Relaxed surfaces of GeSr23Zr4O32 (Cm)

Miller indices refer to the conventional cell with roughly a = 14.3 Å, b = 14.3 Å, c = 10.1 Å, beta = 89.8°. A slab's termination, or an adsorbate's site, needn't be the most stable one. Unless it was free, the lattice is the bulk crystal's, which may come from another functional.

A (110) slab (2 Ge, 64 O, 46 Sr and 8 Zr atoms), relaxed in r2SCAN with the first 60 atoms held:
120
Lattice="10.1305 0 0 0.053 10.1605 0 0 0 33.7868" pbc="T T F"
O 0.073 9.697 12.696
O 0.078 5.432 12.882
Zr 0.072 7.624 12.947
Sr 2.371 0.1 13.012
O 5.041 0.443 12.99
O 2.966 2.611 13.019
Zr 5.115 2.56 12.984
O 7.258 2.564 12.975
O 5.131 4.717 12.951
Sr 7.646 5.115 12.965
Sr 2.629 5.154 12.978
O 8.068 7.65 12.973
O 2.217 7.689 13.012
Sr 7.778 0.051 13.061
O 0.073 7.382 15.021
O 5.133 2.595 15.12
Sr 0.065 5.009 15.386
Sr 5.078 10.133 15.445
O 7.342 0.054 15.527
Sr 7.618 2.509 15.508
O 7.682 5.091 15.501
O 2.603 5.16 15.528
Sr 5.163 5.223 15.475
Sr 7.831 7.748 15.534
Sr 2.711 2.673 15.568
Sr 2.424 7.7 15.583
O 2.285 0.195 15.668
Ge 0.305 0.433 15.904
O 0.194 2.389 15.906
O 5.094 7.679 15.926
O 0.194 0.443 17.86
Sr 7.618 0.045 17.982
O 8.134 2.577 18.04
O 0.097 4.705 17.99
Sr 7.685 5.14 18.02
O 5.159 5.539 18.034
Zr 5.168 7.682 18.043
O 7.311 7.673 18.048
Sr 2.711 0.106 18.146
O 2.245 2.642 18.104
Zr 0.117 2.659 18.121
Sr 2.634 5.184 18.063
O 3.019 7.717 18.094
O 5.186 9.818 18.07
O 0.097 2.536 20.168
O 5.184 7.658 20.201
Sr 0.118 10.094 20.483
O 7.682 0.049 20.564
O 2.603 0.077 20.632
Sr 2.634 2.612 20.646
Sr 7.685 2.568 20.602
O 2.648 5.142 20.594
Sr 5.181 5.121 20.573
O 7.705 5.117 20.569
Sr 0.106 5.151 20.603
Sr 2.682 7.686 20.637
Sr 7.699 7.673 20.599
Sr 5.163 0.023 20.696
O 0.131 7.592 20.916
O 5.159 2.584 21.001
Sr 2.596 0.035 7.784
Sr 7.584 0.035 7.78
Sr 2.587 5.103 7.795
Sr 7.665 5.101 7.787
O 0.039 0.482 7.877
O 0.055 4.627 7.939
O 2.141 2.561 8.001
O 8.083 2.563 7.989
O 5.125 5.561 7.969
O 7.215 7.645 7.989
O 3.053 7.655 8.001
O 5.141 9.728 8.004
Zr 0.045 2.547 8.132
Zr 5.135 7.64 8.175
O 0.043 2.511 10.13
O 5.138 7.619 10.174
Sr 0.071 10.052 10.291
O 2.553 0.026 10.408
O 7.619 0.013 10.371
Sr 7.623 2.535 10.428
Sr 2.594 2.553 10.436
Sr 5.129 5.036 10.399
Sr 0.063 5.108 10.403
O 2.607 5.098 10.385
O 7.65 5.088 10.38
Sr 2.579 7.646 10.444
Sr 7.701 7.637 10.433
Sr 5.093 0.031 10.497
O 0.08 7.547 10.796
O 5.106 2.547 10.874
O 0.123 9.743 22.92
Sr 2.427 0.141 23.14
Zr 5.181 2.596 23.138
O 5.193 4.742 23.143
Sr 2.699 5.21 23.097
Sr 7.7 5.152 23.108
O 0.135 5.476 23.082
Zr 0.119 7.672 23.129
Sr 7.808 0.068 23.154
O 5.074 0.487 23.157
O 7.308 2.588 23.166
O 3.032 2.661 23.202
O 2.262 7.733 23.2
O 8.128 7.683 23.168
O 0.121 7.428 25.228
O 5.192 2.61 25.329
O 7.414 0.059 25.536
Sr 0.094 5.048 25.488
Sr 5.152 10.094 25.535
Sr 7.702 2.466 25.613
Sr 2.78 2.767 25.612
O 7.757 5.067 25.578
O 2.639 5.178 25.586
Sr 5.261 5.3 25.584
O 2.298 0.259 25.725
Sr 2.574 7.66 25.654
Sr 7.813 7.803 25.658
O 5.111 7.693 25.839
O 0.294 2.285 25.945
Ge 0.58 0.548 26.328

A (110) slab (2 Ge, 64 O, 46 Sr and 8 Zr atoms), relaxed in r2SCAN with the first 60 atoms held:
120
Lattice="10.1305 0 0 0.053 10.1605 0 0 0 33.7605" pbc="T T F"
O 0.097 2.536 12.846
O 5.184 7.658 12.88
O 7.682 0.049 13.242
O 7.705 5.117 13.248
Sr 0.118 10.094 13.162
O 2.603 0.077 13.311
Sr 2.634 2.612 13.325
Sr 7.685 2.568 13.281
O 2.648 5.142 13.273
Sr 5.181 5.121 13.252
Sr 0.106 5.151 13.282
Sr 2.682 7.686 13.316
Sr 7.699 7.673 13.277
Sr 5.163 0.023 13.375
O 0.131 7.592 13.595
O 5.159 2.584 13.68
O 0.126 9.739 15.536
O 0.131 5.474 15.722
O 5.094 0.485 15.829
Zr 5.168 2.602 15.823
O 7.311 2.606 15.815
O 5.184 4.759 15.79
Sr 2.682 5.196 15.817
Sr 7.699 5.157 15.804
Zr 0.125 7.666 15.787
O 8.121 7.692 15.812
Sr 2.424 0.142 15.851
Sr 7.831 0.093 15.9
O 3.019 2.653 15.858
O 2.27 7.731 15.851
O 0.126 7.424 17.86
O 5.186 2.637 17.959
Sr 0.118 5.052 18.225
Sr 5.078 0.014 18.285
Sr 7.671 2.551 18.347
O 7.735 5.133 18.34
Sr 5.216 5.265 18.314
O 7.395 0.096 18.366
Sr 2.764 2.715 18.407
O 2.656 5.202 18.368
Sr 2.477 7.742 18.423
Sr 7.884 7.79 18.373
O 2.338 0.237 18.507
Ge 0.358 0.475 18.744
O 0.247 2.431 18.745
O 5.147 7.721 18.766
O 0.247 0.485 20.7
Sr 7.671 0.087 20.822
O 0.15 4.747 20.829
O 8.187 2.619 20.879
O 2.298 2.684 20.943
Sr 2.687 5.226 20.903
Sr 7.738 5.182 20.859
O 5.212 5.581 20.873
Zr 5.221 7.724 20.883
O 7.364 7.715 20.887
O 3.072 7.759 20.934
O 5.239 9.86 20.909
Sr 2.764 0.148 20.985
Zr 0.17 2.701 20.96
O 5.136 2.609 8.03
O 0.094 7.277 8.05
Sr 0.058 5.021 8.123
Sr 7.559 2.49 8.21
Sr 5.192 5.177 8.216
Sr 7.978 7.843 8.235
Sr 5.023 0.077 8.256
O 7.303 0.075 8.334
Sr 2.774 2.712 8.327
O 7.677 5.06 8.257
O 2.634 5.15 8.309
Sr 2.34 7.704 8.339
O 2.29 0.228 8.437
Ge 0.375 0.45 8.513
O 0.227 2.41 8.574
O 5.068 7.709 8.589
O 0.172 0.441 10.518
Sr 7.648 0.055 10.672
O 8.135 2.579 10.726
O 0.1 4.689 10.695
Sr 2.62 5.202 10.738
Sr 7.71 5.162 10.672
O 5.166 5.558 10.716
Zr 5.175 7.692 10.69
O 7.311 7.693 10.732
Sr 2.684 0.102 10.837
Zr 0.113 2.642 10.778
O 2.251 2.637 10.807
O 3.014 7.726 10.797
O 5.169 9.828 10.768
O 0.148 2.612 23.029
O 5.24 7.711 23.052
Sr 0.134 0.092 23.41
Sr 7.765 2.629 23.42
Sr 0.156 5.165 23.446
Sr 5.227 5.212 23.419
Sr 7.725 7.715 23.416
Sr 5.221 0.044 23.466
O 2.666 0.111 23.535
O 7.748 0.097 23.481
Sr 2.654 2.657 23.473
O 2.684 5.186 23.518
O 7.766 5.171 23.493
Sr 2.766 7.721 23.462
O 5.211 2.63 23.711
O 0.18 7.711 23.696
Zr 5.221 2.643 25.711
Zr 0.172 7.721 25.698
O 0.182 9.815 25.833
O 5.214 0.56 25.896
O 7.303 2.641 25.875
O 3.141 2.652 25.91
O 5.229 4.727 25.877
O 0.165 5.637 25.864
O 2.246 7.726 25.916
O 8.228 7.729 25.886
Sr 2.663 0.11 26.082
Sr 7.747 0.106 26.067
Sr 2.705 5.19 26.088
Sr 7.753 5.182 26.061

A (001) slab (2 Ge, 64 O, 46 Sr and 8 Zr atoms), relaxed in r2SCAN with the first 60 atoms held:
120
Lattice="10.1606 0 0 -0.0423 10.1605 0 0 0 33.6005" pbc="T T F"
Sr 5.02 0.076 12.844
O 7.393 0.441 12.842
O 9.708 2.766 12.842
Sr 10.063 5.14 12.844
Zr 7.635 2.515 12.851
O 5.443 2.58 12.868
O 7.561 4.707 12.868
Sr 5.119 5.02 12.857
O 2.505 5.455 12.864
Zr 2.628 7.502 12.894
O 4.673 7.633 12.864
O 0.412 7.762 12.984
O 2.358 9.716 12.984
Ge 0.403 9.717 13.105
O 7.711 2.439 14.994
O 2.622 7.508 15.022
O 0.175 9.944 15.088
Sr 0.123 2.439 15.188
Sr 7.68 10.028 15.188
Sr 5.178 2.472 15.42
O 0.058 4.977 15.38
Sr 2.594 4.963 15.399
O 5.124 5.016 15.399
Sr 7.668 4.973 15.42
Sr 5.166 7.546 15.399
O 5.141 10.081 15.38
Sr 0.088 7.463 15.501
Sr 2.655 10.041 15.501
O 2.637 2.428 15.77
O 7.701 7.513 15.77
Sr -0.034 10.152 17.83
O 2.632 0.316 17.926
O 0.48 2.446 17.856
Zr 2.597 2.452 17.919
O 4.755 2.485 17.925
O 2.579 4.595 17.921
Sr 0.018 4.901 17.941
Sr 5.116 5.023 17.932
O 7.653 5.396 17.925
O 9.813 7.527 17.926
O 5.534 7.562 17.921
Zr 7.677 7.553 17.919
O 7.674 9.671 17.856
Sr 5.218 10.122 17.941
O 2.613 2.45 20.062
O 7.68 7.538 20.062
O 0.06 10.058 20.146
Sr 5.165 2.458 20.437
Sr 2.576 4.981 20.449
Sr 7.682 4.985 20.437
Sr 0.053 7.601 20.409
Sr 5.148 7.563 20.449
Sr 2.517 10.076 20.409
O 0.057 5.02 20.46
O 5.125 5.015 20.456
O 5.099 10.082 20.46
Sr 0.102 2.361 20.595
Sr 7.757 10.049 20.595
O 7.702 2.448 20.846
O 2.588 7.542 20.912
Sr 10.148 0.013 7.589
Sr -0.009 5.038 7.707
Sr 5.069 5.07 7.681
Sr 5.081 10.149 7.707
O 2.583 0.452 7.861
O 0.479 2.546 7.88
O 4.641 2.544 7.876
O 2.546 4.616 7.898
O 7.594 5.509 7.876
O 5.513 7.595 7.898
O 9.677 7.576 7.861
O 7.574 9.671 7.88
Zr 2.549 2.522 8.058
Zr 7.607 7.601 8.058
O 0.002 10.117 9.948
O 2.566 2.504 10.067
O 7.625 7.584 10.067
Sr 5.152 2.51 10.288
Sr 7.63 4.999 10.288
O 0.002 5.093 10.293
Sr 2.528 5.074 10.312
O 5.075 5.065 10.291
Sr 5.055 7.612 10.312
Sr 0.022 7.666 10.272
Sr 2.452 10.106 10.272
O 5.026 10.137 10.293
Sr 0.011 2.424 10.41
Sr 7.695 10.14 10.41
O 7.646 2.504 10.737
O 2.528 7.601 10.806
Sr 5.062 0.021 22.952
O 7.455 0.394 22.97
O 5.506 2.524 23.024
Zr 7.684 2.466 22.973
O 9.755 2.704 22.97
O 7.617 4.644 23.024
Sr 5.168 4.971 22.968
Sr 10.118 5.098 22.952
O 2.567 5.404 23.028
Zr 2.68 7.449 23.044
O 4.725 7.571 23.028
O 0.478 7.687 23.156
Ge 0.464 9.656 23.231
O 2.433 9.65 23.156
O 0.229 9.89 25.139
Sr 0.206 2.392 25.225
O 7.763 2.387 25.162
O 2.669 7.461 25.223
Sr 7.727 9.945 25.225
O 0.115 4.94 25.427
O 5.179 10.025 25.427
Sr 5.175 2.427 25.479
Sr 2.645 4.854 25.468
O 5.179 4.96 25.457
Sr 7.713 4.976 25.479
Sr 5.276 7.496 25.468
Sr 0.06 7.409 25.592
Sr 2.709 10.07 25.592
O 2.679 2.362 25.701
O 7.768 7.472 25.701
